Relaxed point defects in Sm2C3N6 (R-3c)

Each is one defect in a periodic cell, named by the atoms that it adds and removes. Nearby atoms may have rearranged, and its site needn't be the most stable one. Unless it was free, the lattice is the bulk crystal's, which may come from another functional.

One interstitial N atom (C18N37Sm12, charge -2, atomic moments summing to 0.6 μB), loosely relaxed in r2SCAN+rVV10:
67
Lattice="-3.3138 -1.9132 -10.0126 -9.9413 -5.7396 0 -9.9413 5.7396 0" pbc="T T T"
Sm -6.601 -3.793 -9.921
Sm -13.307 -3.68 -9.919
Sm -10.166 2.015 -9.919
N -15.266 -4.276 -8.672
N -6.163 -1.804 -8.665
N -11.863 -5.121 -8.618
N -8.598 -4.266 -8.643
N -19.337 -1.772 -8.643
N -15.185 0.519 -8.6
N -8.499 0.543 -8.625
N -12.822 -1.835 -8.55
N -11.492 0.896 -8.193
C -11.882 -5.603 -7.491
C -15.64 -4.06 -7.525
C -8.978 -4.045 -7.497
C -18.966 -1.601 -7.492
C -5.73 -1.615 -7.536
C -15.201 0.057 -7.467
C -8.552 0.077 -7.501
C -12.453 -1.721 -7.392
C -12.043 1.398 -7.238
N -11.867 -6.084 -6.362
N -16.028 -3.873 -6.378
N -9.378 -3.849 -6.353
N -5.317 -1.393 -6.402
N -8.57 -0.391 -6.357
N -18.605 -1.402 -6.332
N -15.187 -0.406 -6.328
N -12.097 -1.565 -6.223
N -12.62 1.84 -6.228
Sm -3.313 -1.912 -5.191
Sm -16.602 -1.912 -5.104
Sm -9.999 -1.851 -5.149
Sm -6.668 0.004 -4.898
Sm -9.965 -5.71 -4.842
Sm -13.307 0.02 -4.805
N -8.071 -1.475 -3.662
N -4.642 -0.47 -3.672
N -17.9 -0.436 -3.672
N -13.996 2.04 -3.663
N -7.142 1.957 -3.651
N -11.388 4.252 -3.696
N -10.536 -3.716 -3.64
N -14.742 -1.452 -3.647
N -11.263 -0.411 -3.64
C -17.38 -0.132 -2.595
C -11.449 3.711 -2.587
C -10.951 -3.473 -2.51
C -14.714 -1.879 -2.494
C -8.073 -1.89 -2.509
C -4.251 -0.217 -2.538
C -10.876 -0.149 -2.496
C -14.35 2.286 -2.516
C -7.417 1.937 -2.437
N -16.838 0.128 -1.537
N -11.549 3.169 -1.501
N -11.349 -3.2 -1.384
N -8.108 -2.308 -1.357
N -3.841 0.006 -1.403
N -10.484 0.081 -1.364
N -14.684 2.564 -1.369
N -14.723 -2.293 -1.348
N -7.676 1.936 -1.252
Sm -13.338 -3.753 -0.128
Sm -6.675 -3.759 -0.087
Sm -9.822 2.185 -0.03
N -9.078 4.314 -0.009

One interstitial Sm atom (C18N36Sm13, charge +3), loosely relaxed in r2SCAN+rVV10:
67
Lattice="-3.3138 -1.9132 -10.0126 -9.9413 -5.7396 0 -9.9413 5.7396 0" pbc="T T T"
Sm -13.185 -3.763 -9.792
Sm -6.706 -3.789 -9.778
Sm -9.936 1.823 -9.824
N -12.067 -5.81 -8.843
N -5.492 -1.815 -8.817
N -12.241 1.886 -8.846
N -15.228 -4.307 -8.678
N -8.78 -4.258 -8.712
N -19.299 -1.869 -8.728
N -12.535 -1.752 -8.719
N -8.495 0.306 -8.683
N -15.162 0.424 -8.716
C -11.946 -6.045 -7.626
C -9.145 -4.039 -7.558
C -18.9 -1.636 -7.589
C -5.364 -1.589 -7.594
C -12.171 -1.531 -7.562
C -15.166 -0.041 -7.575
C -12.508 1.893 -7.625
C -15.62 -4.082 -7.533
C -8.489 -0.109 -7.521
N -11.826 -6.296 -6.443
N -16.019 -3.892 -6.39
N -9.516 -3.848 -6.408
N -18.53 -1.375 -6.448
N -5.225 -1.357 -6.411
N -11.825 -1.292 -6.415
N -15.137 -0.493 -6.437
N -8.459 -0.52 -6.37
N -12.788 1.909 -6.444
Sm -16.579 -1.924 -5.167
Sm -9.924 -1.888 -5.076
Sm -3.322 -1.908 -5.008
Sm -19.87 -0.001 -5.007
Sm -13.268 -0.017 -4.949
Sm -6.622 0.017 -4.853
N -10.41 -3.814 -3.573
N -14.736 -1.387 -3.647
N -8.059 -1.414 -3.579
N -11.373 -0.615 -3.603
N -17.971 -0.549 -3.608
N -4.666 -0.532 -3.57
N -13.679 1.942 -3.609
N -7.177 1.985 -3.628
N -11.372 4.39 -3.574
C -14.705 -1.799 -2.497
C -11.027 -0.377 -2.456
C -14.051 2.132 -2.459
C -7.575 2.174 -2.485
C -10.688 -3.799 -2.392
C -8.03 -1.867 -2.441
C -17.831 -0.319 -2.425
C -4.296 -0.272 -2.429
C -11.252 4.136 -2.392
N -8.034 -2.333 -1.301
N -14.698 -2.214 -1.335
N -10.662 -0.158 -1.299
N -3.896 -0.04 -1.29
N -14.416 2.351 -1.305
N -7.968 2.399 -1.339
N -10.955 -3.794 -1.171
N -17.702 -0.094 -1.202
N -11.131 3.899 -1.175
Sm -13.265 -3.726 -0.189
Sm -16.488 1.873 -0.239
Sm -10.006 1.86 -0.215
Sm -9.936 5.735 -0.002

One interstitial C atom (C19N36Sm12, charge +4), loosely relaxed in r2SCAN+rVV10:
67
Lattice="-3.3138 -1.9132 -10.0126 -9.9413 -5.7396 0 -9.9413 5.7396 0" pbc="T T T"
Sm -13.198 -4.003 -9.824
Sm -9.776 1.778 -9.791
Sm -6.646 -3.805 -9.729
N -12.276 2.46 -9.137
N -12.51 -1.882 -8.759
N -15.037 0.328 -8.835
N -8.71 -4.243 -8.733
N -19.207 -1.891 -8.743
N -11.718 -5.48 -8.642
N -15.196 -4.434 -8.596
N -6.029 -1.841 -8.577
N -8.502 0.299 -8.637
C -12.83 2.247 -7.992
C -15.116 -0.101 -7.679
C -9.087 -4.005 -7.586
C -18.845 -1.635 -7.594
C -12.188 -1.557 -7.611
C -11.779 -5.89 -7.495
C -15.593 -4.174 -7.466
C -8.507 -0.082 -7.463
C -5.688 -1.642 -7.416
N -13.075 2.034 -6.852
N -11.881 -1.206 -6.482
N -15.156 -0.496 -6.522
N -9.47 -3.808 -6.444
N -18.508 -1.349 -6.446
N -11.802 -6.301 -6.33
N -16.005 -3.94 -6.331
N -5.354 -1.426 -6.255
N -8.495 -0.454 -6.304
Sm -16.543 -1.979 -5.215
Sm -9.945 -5.642 -5.056
Sm -9.99 -1.87 -5.089
Sm -3.414 -1.805 -5.069
Sm -13.345 0.013 -4.972
Sm -6.664 0.012 -4.758
N -10.457 -3.81 -3.665
N -14.747 -1.37 -3.659
N -13.613 2.008 -3.674
N -8.147 -1.434 -3.568
N -11.464 -0.598 -3.643
N -4.612 -0.45 -3.576
N -7.207 2.053 -3.565
N -17.958 -0.506 -3.498
N -11.272 4.48 -3.255
C -10.822 -3.656 -2.502
C -8.076 -1.977 -2.474
C -14.7 -1.803 -2.511
C -11.079 -0.438 -2.498
C -14.001 2.165 -2.512
C -4.191 -0.29 -2.434
C -7.561 2.189 -2.404
C -18.204 -0.456 -2.344
C -10.86 4.45 -2.149
N -8.04 -2.522 -1.371
N -14.693 -2.234 -1.356
N -14.372 2.344 -1.355
N -11.168 -3.49 -1.337
N -10.662 -0.291 -1.347
N -3.739 -0.155 -1.303
N -7.925 2.366 -1.232
N -18.304 -0.378 -1.056
N -10.529 4.269 -0.897
C -9.355 4.712 -0.373
Sm -9.957 1.568 -0.277
Sm -16.464 1.921 -0.159
Sm -13.195 -3.851 -0.146

One interstitial C atom (C19N36Sm12, charge +3, atomic moments summing to 0.6 μB), loosely relaxed in r2SCAN+rVV10:
67
Lattice="-3.3138 -1.9132 -10.0126 -9.9413 -5.7396 0 -9.9413 5.7396 0" pbc="T T T"
Sm -13.209 -3.932 -9.854
Sm -6.641 -3.792 -9.773
Sm -9.86 1.767 -9.795
N -12.347 2.122 -9.158
N -15.091 0.339 -8.8
N -8.678 -4.266 -8.717
N -19.285 -1.902 -8.702
N -12.533 -1.856 -8.747
N -11.733 -5.384 -8.626
N -15.215 -4.382 -8.615
N -6.036 -1.824 -8.598
N -8.533 0.316 -8.647
C -12.748 2.154 -7.941
C -9.044 -4.034 -7.563
C -18.891 -1.653 -7.561
C -12.193 -1.561 -7.599
C -15.148 -0.086 -7.643
C -11.774 -5.809 -7.48
C -15.604 -4.13 -7.48
C -8.511 -0.085 -7.482
C -5.651 -1.625 -7.449
N -12.963 2.03 -6.773
N -11.867 -1.236 -6.466
N -15.168 -0.487 -6.485
N -9.416 -3.839 -6.417
N -18.526 -1.375 -6.42
N -11.778 -6.235 -6.324
N -16.007 -3.908 -6.341
N -5.281 -1.404 -6.301
N -8.471 -0.478 -6.329
Sm -16.55 -1.958 -5.168
Sm -9.966 -1.871 -5.103
Sm -3.337 -1.82 -5.069
Sm -9.929 -5.664 -4.983
Sm -13.317 0.04 -4.986
Sm -6.639 -0.003 -4.807
N -10.471 -3.783 -3.663
N -14.711 -1.359 -3.656
N -11.41 -0.543 -3.672
N -13.649 2.006 -3.668
N -8.105 -1.445 -3.591
N -4.607 -0.46 -3.599
N -7.17 2.008 -3.598
N -17.963 -0.551 -3.453
N -11.294 4.434 -3.34
C -10.855 -3.604 -2.509
C -8.053 -1.966 -2.484
C -14.698 -1.784 -2.504
C -11.037 -0.367 -2.522
C -4.198 -0.271 -2.459
C -14.045 2.167 -2.511
C -7.521 2.123 -2.432
C -18.176 -0.52 -2.276
C -10.882 4.345 -2.221
N -11.22 -3.403 -1.357
N -8.037 -2.49 -1.371
N -10.635 -0.203 -1.37
N -14.424 2.351 -1.357
N -14.723 -2.208 -1.347
N -3.764 -0.109 -1.323
N -7.876 2.274 -1.26
N -18.305 -0.424 -1.007
N -10.553 4.136 -0.998
C -9.464 4.747 -0.31
Sm -9.945 1.668 -0.246
Sm -13.234 -3.815 -0.144
Sm -16.493 1.924 -0.125

N in place of one Sm atom (C18N37Sm11, charge +2), loosely relaxed in r2SCAN+rVV10:
66
Lattice="-3.3138 -1.9132 -10.0126 -9.9413 -5.7396 0 -9.9413 5.7396 0" pbc="T T T"
Sm -13.27 -3.809 -9.877
Sm -9.933 1.921 -9.824
N -15.226 -4.565 -8.663
N -19.292 -1.806 -8.659
N -8.461 0.358 -8.721
N -11.949 1.407 -8.651
N -11.663 -5.119 -8.65
N -12.982 -1.756 -8.616
N -6.535 -2.545 -8.414
N -15.389 1.136 -8.351
N -17.701 1.228 -8.356
N -16.524 1.859 -8.4
C -8.447 -0.125 -7.596
C -11.724 -5.619 -7.528
C -15.618 -4.247 -7.544
C -8.604 -4 -7.502
C -5.711 -2.042 -7.533
C -18.889 -1.562 -7.529
C -12.494 -1.59 -7.501
C -12.389 1.619 -7.527
C -15.409 0.221 -7.424
N -9.398 -3.745 -6.671
N -5.138 -1.471 -6.678
N -8.397 -0.619 -6.471
N -15.253 -0.535 -6.536
N -11.745 -6.11 -6.404
N -16.023 -3.968 -6.416
N -12.036 -1.39 -6.379
N -18.496 -1.276 -6.398
N -12.862 1.803 -6.409
Sm -10.016 -1.78 -5.158
Sm -16.664 -2.06 -5.098
Sm -13.095 3.819 -5.088
Sm -6.616 -0.051 -4.871
Sm -9.943 -5.729 -4.838
Sm -13.264 0.036 -4.804
N -10.483 -3.676 -3.751
N -4.672 -0.659 -3.8
N -14.775 -1.457 -3.7
N -8.103 -1.489 -3.693
N -11.248 -0.381 -3.684
N -11.292 4.331 -3.676
N -17.899 -0.565 -3.636
N -7.245 1.86 -3.646
N -13.662 2.012 -3.636
C -4.343 -0.268 -2.66
C -10.886 -3.47 -2.605
C -8.083 -1.927 -2.544
C -14.714 -1.85 -2.537
C -17.584 -0.325 -2.477
C -10.861 -0.181 -2.531
C -14.153 2.135 -2.498
C -7.574 2.079 -2.48
C -11.242 3.915 -2.498
N -4.021 0.12 -1.565
N -11.274 -3.235 -1.467
N -8.1 -2.364 -1.4
N -14.679 -2.24 -1.375
N -10.462 -0.016 -1.39
N -14.646 2.252 -1.402
N -11.213 3.509 -1.365
N -17.252 -0.112 -1.314
N -7.884 2.331 -1.324
Sm -13.313 -3.83 -0.337
Sm -16.57 1.856 -0.264
Sm -9.932 2.015 -0.214

N in place of one Sm atom (C18N37Sm11, charge +4, atomic moments summing to 1.4 μB), loosely relaxed in r2SCAN+rVV10:
66
Lattice="-3.3138 -1.9132 -10.0126 -9.9413 -5.7396 0 -9.9413 5.7396 0" pbc="T T T"
Sm -13.288 -3.832 -9.891
Sm -9.898 1.916 -9.829
N -11.619 -5.114 -8.66
N -15.257 -4.566 -8.686
N -19.304 -1.782 -8.661
N -8.451 0.361 -8.716
N -11.937 1.379 -8.657
N -12.953 -1.78 -8.609
N -6.582 -2.503 -8.387
N -16.554 1.902 -8.358
N -7.776 -4.478 -8.307
N -15.416 1.212 -8.312
C -15.63 -4.262 -7.554
C -5.709 -2 -7.55
C -8.447 -0.1 -7.582
C -11.681 -5.589 -7.533
C -8.636 -3.945 -7.476
C -12.522 -1.592 -7.474
C -18.897 -1.531 -7.532
C -12.375 1.58 -7.535
C -15.445 0.228 -7.444
N -9.439 -3.692 -6.654
N -5.096 -1.424 -6.729
N -15.275 -0.558 -6.588
N -11.7 -6.054 -6.395
N -16.008 -4.004 -6.413
N -18.502 -1.237 -6.404
N -8.408 -0.58 -6.449
N -12.849 1.758 -6.412
N -12.118 -1.373 -6.335
Sm -13.024 3.808 -5.275
Sm -16.672 -2.1 -5.117
Sm -10.053 -1.719 -5.141
Sm -6.641 -0.076 -4.891
Sm -9.892 -5.628 -4.844
Sm -13.307 0.04 -4.771
N -10.492 -3.634 -3.756
N -4.609 -0.799 -3.789
N -8.111 -1.496 -3.698
N -14.822 -1.438 -3.698
N -11.303 -0.322 -3.669
N -13.763 2.154 -3.653
N -11.303 4.341 -3.67
N -17.945 -0.633 -3.611
N -7.203 1.824 -3.635
C -10.897 -3.459 -2.606
C -14.736 -1.868 -2.55
C -8.088 -1.945 -2.552
C -4.3 -0.417 -2.648
C -17.581 -0.348 -2.476
C -10.881 -0.171 -2.52
C -7.547 2.056 -2.477
C -14.128 2.224 -2.468
C -11.274 3.881 -2.517
N -11.29 -3.259 -1.463
N -3.988 -0.027 -1.546
N -8.097 -2.394 -1.413
N -14.681 -2.294 -1.401
N -10.446 -0.049 -1.387
N -11.252 3.417 -1.4
N -17.193 -0.096 -1.339
N -14.488 2.3 -1.313
N -7.87 2.327 -1.328
Sm -13.306 -3.825 -0.319
Sm -16.541 1.87 -0.271
Sm -9.879 1.927 -0.208

N in place of one Sm atom (C18N37Sm11, charge +3, atomic moments summing to 2.2 μB), loosely relaxed in r2SCAN+rVV10:
66
Lattice="-3.3138 -1.9132 -10.0126 -9.9413 -5.7396 0 -9.9413 5.7396 0" pbc="T T T"
Sm -19.846 -3.806 -9.907
Sm -13.249 -3.848 -9.899
N -19.294 -1.813 -8.656
N -8.476 0.404 -8.697
N -11.912 1.388 -8.683
N -16.588 1.891 -8.669
N -11.529 -5.015 -8.639
N -15.193 -4.632 -8.635
N -6.453 -2.479 -8.585
N -13.02 -1.804 -8.579
N -7.922 -4.352 -8.49
N -15.503 1.064 -8.481
C -8.515 -0.046 -7.558
C -12.319 1.6 -7.551
C -11.622 -5.504 -7.52
C -15.57 -4.304 -7.512
C -5.818 -2.084 -7.534
C -18.903 -1.603 -7.512
C -8.541 -3.968 -7.425
C -12.577 -1.615 -7.449
C -15.514 0.335 -7.413
N -5.311 -1.573 -6.591
N -9.211 -3.764 -6.468
N -11.679 -5.988 -6.392
N -15.958 -4.019 -6.38
N -18.525 -1.353 -6.368
N -8.52 -0.509 -6.419
N -15.338 -0.332 -6.449
N -12.76 1.794 -6.418
N -12.155 -1.396 -6.315
Sm -13.066 3.864 -5.371
Sm -16.621 -2.072 -5.119
Sm -10.086 -1.793 -5.136
Sm -6.723 -0.085 -4.885
Sm -9.847 -5.664 -4.823
Sm -13.323 0.078 -4.787
N -4.63 -0.735 -3.822
N -10.532 -3.69 -3.709
N -14.74 -1.5 -3.672
N -8.149 -1.525 -3.679
N -13.771 2.215 -3.719
N -11.362 4.33 -3.724
N -17.83 -0.546 -3.615
N -11.313 -0.351 -3.643
N -7.254 1.861 -3.639
C -4.351 -0.395 -2.663
C -10.922 -3.529 -2.553
C -11.327 3.851 -2.582
C -14.673 -1.979 -2.541
C -8.073 -1.972 -2.534
C -17.426 -0.244 -2.495
C -10.895 -0.185 -2.496
C -7.644 2.109 -2.497
C -14.072 2.279 -2.519
N -4.08 -0.048 -1.535
N -11.3 3.375 -1.471
N -11.294 -3.348 -1.398
N -14.651 -2.45 -1.406
N -8.028 -2.412 -1.392
N -17.003 0.015 -1.372
N -10.467 -0.047 -1.359
N -8.007 2.396 -1.362
N -14.363 2.352 -1.343
Sm -3.357 1.775 -0.196
Sm -16.387 1.957 -0.175
Sm -9.99 1.961 -0.126

N in place of one Sm atom (C18N37Sm11, charge +1, atomic moments summing to 0.8 μB), loosely relaxed in r2SCAN+rVV10:
66
Lattice="-3.3138 -1.9132 -10.0126 -9.9413 -5.7396 0 -9.9413 5.7396 0" pbc="T T T"
Sm -13.261 -3.82 -9.878
Sm -9.927 1.911 -9.874
N -19.275 -1.832 -8.652
N -8.484 0.37 -8.711
N -11.93 1.411 -8.682
N -16.578 1.86 -8.674
N -11.619 -5.056 -8.632
N -15.188 -4.596 -8.625
N -6.467 -2.517 -8.558
N -13.015 -1.781 -8.596
N -7.904 -4.406 -8.503
N -15.484 1.03 -8.495
C -8.506 -0.088 -7.574
C -11.692 -5.565 -7.515
C -15.586 -4.264 -7.512
C -8.539 -4.004 -7.452
C -5.811 -2.121 -7.516
C -18.885 -1.613 -7.511
C -12.521 -1.617 -7.483
C -12.337 1.627 -7.543
C -15.487 0.319 -7.418
N -5.3 -1.598 -6.584
N -9.221 -3.789 -6.507
N -15.313 -0.346 -6.452
N -11.726 -6.069 -6.398
N -15.998 -3.968 -6.391
N -18.505 -1.356 -6.37
N -12.052 -1.421 -6.364
N -8.491 -0.552 -6.438
N -12.768 1.815 -6.413
Sm -16.609 -2.05 -5.098
Sm -10.046 -1.827 -5.14
Sm -13.111 3.855 -5.136
Sm -6.663 -0.059 -4.876
Sm -19.855 0.007 -4.825
Sm -13.274 0.048 -4.814
N -4.68 -0.624 -3.841
N -10.504 -3.71 -3.71
N -14.719 -1.494 -3.679
N -8.118 -1.505 -3.675
N -11.263 -0.404 -3.661
N -13.677 2.04 -3.697
N -11.322 4.342 -3.705
N -17.839 -0.529 -3.627
N -7.259 1.879 -3.644
C -4.352 -0.248 -2.696
C -10.904 -3.516 -2.562
C -14.66 -1.909 -2.523
C -8.07 -1.946 -2.527
C -17.504 -0.266 -2.475
C -10.872 -0.194 -2.512
C -7.612 2.095 -2.484
C -14.148 2.166 -2.549
C -11.253 3.917 -2.532
N -4.035 0.113 -1.592
N -11.284 -3.293 -1.418
N -8.059 -2.382 -1.383
N -14.634 -2.316 -1.366
N -10.469 -0.02 -1.372
N -14.604 2.286 -1.441
N -11.196 3.512 -1.401
N -17.155 -0.037 -1.322
N -7.944 2.342 -1.332
Sm -3.352 1.808 -0.256
Sm -16.456 1.929 -0.191
Sm -10 2.021 -0.17

N in place of one C atom (C17N37Sm12, charge +1), loosely relaxed in r2SCAN+rVV10:
66
Lattice="-3.3138 -1.9132 -10.0126 -9.9413 -5.7396 0 -9.9413 5.7396 0" pbc="T T T"
Sm -13.266 -3.886 -9.865
Sm -9.938 1.894 -9.898
Sm -6.702 -3.835 -9.82
N -15.252 -4.386 -8.65
N -8.689 -4.291 -8.684
N -19.311 -1.862 -8.688
N -8.52 0.425 -8.662
N -15.118 0.462 -8.692
N -11.824 -5.363 -8.64
N -12.65 -1.929 -8.614
N -6.136 -1.872 -8.641
N -11.888 1.374 -8.625
C -18.91 -1.622 -7.556
C -11.832 -5.783 -7.491
C -15.622 -4.119 -7.511
C -9.022 -4.03 -7.534
C -12.287 -1.683 -7.466
C -5.741 -1.669 -7.501
C -15.141 0.026 -7.539
C -8.534 0.011 -7.508
C -12.284 1.63 -7.493
N -16.002 -3.881 -6.37
N -9.37 -3.801 -6.382
N -5.36 -1.435 -6.359
N -18.527 -1.347 -6.422
N -15.129 -0.408 -6.396
N -8.517 -0.405 -6.353
N -12.7 1.856 -6.362
N -11.809 -6.205 -6.334
N -11.943 -1.408 -6.325
Sm -16.572 -1.896 -5.161
Sm -3.387 -1.907 -5.222
Sm -9.938 -1.854 -5.094
Sm -9.893 -5.639 -4.968
Sm -6.636 0.043 -4.851
Sm -13.268 0.019 -4.848
N -10.497 -3.755 -3.662
N -17.94 -0.514 -3.66
N -4.601 -0.482 -3.67
N -7.213 2.014 -3.652
N -14.715 -1.435 -3.643
N -8.06 -1.423 -3.61
N -11.284 -0.47 -3.605
N -13.74 2.039 -3.633
N -11.327 4.256 -3.596
C -10.89 -3.565 -2.514
C -14.69 -1.915 -2.514
C -8.052 -1.896 -2.478
C -17.553 -0.283 -2.519
C -10.91 -0.264 -2.456
C -4.193 -0.29 -2.53
C -14.164 2.208 -2.494
C -7.618 2.204 -2.512
N -11.31 3.815 -2.507
N -11.269 -3.35 -1.369
N -14.7 -2.393 -1.385
N -17.148 -0.084 -1.38
N -3.76 -0.127 -1.392
N -14.564 2.404 -1.351
N -8.007 2.424 -1.368
N -11.323 3.375 -1.418
N -8.077 -2.37 -1.348
N -10.52 -0.082 -1.307
Sm -13.273 -3.844 -0.152
Sm -16.593 1.891 -0.175
Sm -9.87 1.802 -0.031

Sm in place of one N atom (C18N35Sm13, charge +2), loosely relaxed in r2SCAN+rVV10:
66
Lattice="-3.3138 -1.9132 -10.0126 -9.9413 -5.7396 0 -9.9413 5.7396 0" pbc="T T T"
Sm -13.288 -3.913 -9.847
Sm -16.508 1.931 -9.8
Sm -10.061 1.958 -9.822
N -15.627 -3.878 -8.939
N -18.747 -1.834 -8.865
N -5.93 -1.704 -8.802
N -15.394 -0.056 -8.792
N -8.599 0.348 -8.826
N -11.861 -5.431 -8.68
N -8.626 -4.269 -8.691
N -12.736 -1.935 -8.592
N -11.995 1.415 -8.574
C -15.861 -3.861 -7.712
C -8.57 -0.097 -7.677
C -18.594 -1.621 -7.641
C -5.547 -1.521 -7.642
C -15.255 -0.291 -7.572
C -11.821 -5.863 -7.526
C -9.006 -4.084 -7.535
C -12.391 -1.727 -7.426
C -12.366 1.579 -7.404
N -16.094 -3.856 -6.518
N -18.451 -1.398 -6.453
N -5.185 -1.33 -6.491
N -8.513 -0.535 -6.533
N -11.756 -6.297 -6.385
N -9.396 -3.927 -6.385
N -15.097 -0.517 -6.384
N -12.061 -1.497 -6.267
N -12.746 1.73 -6.255
Sm -9.943 -1.927 -5.199
Sm -13.23 3.788 -5.118
Sm -16.51 -1.961 -5.018
Sm -6.669 -0.031 -5.012
Sm -19.848 -0.03 -4.883
Sm -13.326 -0.106 -4.636
N -10.506 -3.778 -3.669
N -8.037 -1.498 -3.706
N -4.711 -0.548 -3.694
N -7.227 1.867 -3.651
N -17.853 -0.507 -3.611
N -11.098 -0.404 -3.645
N -13.916 2.014 -3.592
N -11.363 4.26 -3.589
N -14.84 -1.603 -3.31
C -10.92 -3.555 -2.538
C -8.058 -1.866 -2.541
C -4.376 -0.364 -2.533
C -17.536 -0.254 -2.454
C -7.553 2.098 -2.493
C -11.037 -0.239 -2.442
C -14.133 2.026 -2.397
C -11.335 3.805 -2.449
C -14.243 -1.27 -2.277
N -11.332 -3.299 -1.404
N -8.099 -2.244 -1.365
N -4.018 -0.194 -1.366
N -17.187 -0.022 -1.297
N -7.87 2.355 -1.328
N -11.342 3.344 -1.306
N -10.94 -0.084 -1.205
N -14.353 2.061 -1.17
Sm -13.359 -3.875 -0.309
Sm -13.305 -0.066 -0.313
Sm -6.663 -3.731 -0.155
Sm -9.897 1.854 -0.085

Sm in place of one N atom (C18N35Sm13, charge +4), loosely relaxed in r2SCAN+rVV10:
66
Lattice="-3.3138 -1.9132 -10.0126 -9.9413 -5.7396 0 -9.9413 5.7396 0" pbc="T T T"
Sm -16.547 -1.865 -9.985
Sm -13.266 -3.963 -9.859
Sm -16.493 1.952 -9.797
Sm -10.194 1.982 -9.684
N -15.616 -3.88 -8.903
N -18.75 -1.853 -8.828
N -5.883 -1.752 -8.76
N -15.387 -0.134 -8.796
N -8.554 0.485 -8.834
N -11.816 -5.463 -8.701
N -8.593 -4.349 -8.701
N -12.698 -1.911 -8.743
N -12.234 1.459 -8.713
C -15.866 -3.858 -7.675
C -8.544 0.004 -7.689
C -8.983 -4.122 -7.555
C -12.298 -1.652 -7.609
C -18.609 -1.638 -7.604
C -5.528 -1.527 -7.596
C -15.249 -0.362 -7.577
C -11.798 -5.875 -7.537
C -12.544 1.67 -7.541
N -8.505 -0.465 -6.559
N -16.122 -3.824 -6.489
N -11.926 -1.361 -6.474
N -11.756 -6.288 -6.386
N -9.377 -3.929 -6.411
N -18.458 -1.412 -6.419
N -5.196 -1.292 -6.448
N -15.116 -0.6 -6.391
N -12.858 1.857 -6.376
Sm -9.939 -1.938 -5.24
Sm -3.298 -1.881 -5.066
Sm -16.608 -1.936 -5.018
Sm -13.209 -0.009 -4.98
Sm -6.66 -0.023 -4.977
Sm -9.936 -5.725 -4.857
N -10.517 -3.742 -3.675
N -8.116 -1.409 -3.701
N -11.306 -0.554 -3.64
N -4.764 -0.61 -3.622
N -17.866 -0.518 -3.575
N -13.733 1.905 -3.573
N -7.051 1.933 -3.607
N -11.369 4.307 -3.576
N -14.634 -1.411 -3.203
C -10.934 -3.558 -2.539
C -8.102 -1.819 -2.549
C -4.414 -0.405 -2.47
C -11.21 -0.336 -2.451
C -7.411 2.136 -2.454
C -17.543 -0.286 -2.414
C -14 1.92 -2.389
C -11.348 3.834 -2.446
C -14.404 -1.524 -2.054
N -11.345 -3.338 -1.396
N -8.111 -2.233 -1.386
N -4.044 -0.217 -1.308
N -17.176 -0.077 -1.259
N -7.764 2.366 -1.297
N -11.359 3.348 -1.313
N -11.125 -0.123 -1.221
N -14.262 1.92 -1.167
Sm -9.864 1.809 -0.292
Sm -6.656 -3.715 -0.22
Sm -3.361 1.764 -0.232

Sm in place of one N atom (C18N35Sm13, charge +1, atomic moments summing to 0.5 μB), loosely relaxed in r2SCAN+rVV10:
66
Lattice="-3.3138 -1.9132 -10.0126 -9.9413 -5.7396 0 -9.9413 5.7396 0" pbc="T T T"
Sm -13.207 0.025 -9.989
Sm -13.255 -3.859 -9.856
Sm -6.564 -3.758 -9.842
N -15.573 -3.897 -8.923
N -18.791 -1.839 -8.87
N -5.915 -1.644 -8.867
N -8.547 0.357 -8.892
N -11.842 -5.375 -8.68
N -8.633 -4.224 -8.71
N -15.352 0.121 -8.672
N -11.813 1.447 -8.561
N -12.752 -1.902 -8.531
C -15.804 -3.859 -7.695
C -5.532 -1.519 -7.701
C -8.543 -0.094 -7.747
C -9.022 -4.054 -7.556
C -18.624 -1.634 -7.643
C -11.838 -5.864 -7.55
C -15.256 -0.184 -7.463
C -12.233 1.538 -7.395
C -12.432 -1.755 -7.348
N -8.511 -0.542 -6.6
N -16.039 -3.831 -6.5
N -18.464 -1.417 -6.457
N -5.173 -1.391 -6.538
N -11.806 -6.349 -6.428
N -9.427 -3.913 -6.408
N -15.143 -0.484 -6.286
N -12.674 1.612 -6.256
N -12.121 -1.592 -6.174
Sm -9.95 -1.909 -5.205
Sm -13.238 3.678 -5.165
Sm -6.633 -0.05 -5.079
Sm -16.506 -1.952 -4.881
Sm -19.896 -0.055 -4.929
Sm -13.378 -0.233 -4.486
N -4.702 -0.591 -3.75
N -10.474 -3.787 -3.702
N -8.001 -1.513 -3.747
N -7.316 1.778 -3.688
N -17.998 -0.531 -3.606
N -11.085 -0.429 -3.599
N -13.942 1.954 -3.592
N -11.395 4.222 -3.619
N -14.969 -1.628 -3.136
C -8.011 -1.847 -2.569
C -4.359 -0.354 -2.599
C -10.824 -3.582 -2.546
C -17.693 -0.227 -2.457
C -7.633 2.013 -2.529
C -11.339 3.801 -2.466
C -11.014 -0.221 -2.4
C -14.147 2.021 -2.394
C -14.337 -1.26 -2.072
N -11.179 -3.347 -1.391
N -8.039 -2.191 -1.383
N -3.994 -0.131 -1.443
N -7.932 2.28 -1.361
N -17.379 0.051 -1.302
N -11.318 3.378 -1.307
N -10.9 -0.019 -1.172
N -14.35 2.118 -1.171
Sm -13.297 -3.784 -0.415
Sm -13.337 -0.098 -0.298
Sm -6.657 -3.755 -0.165
Sm -16.606 -1.863 -0.032
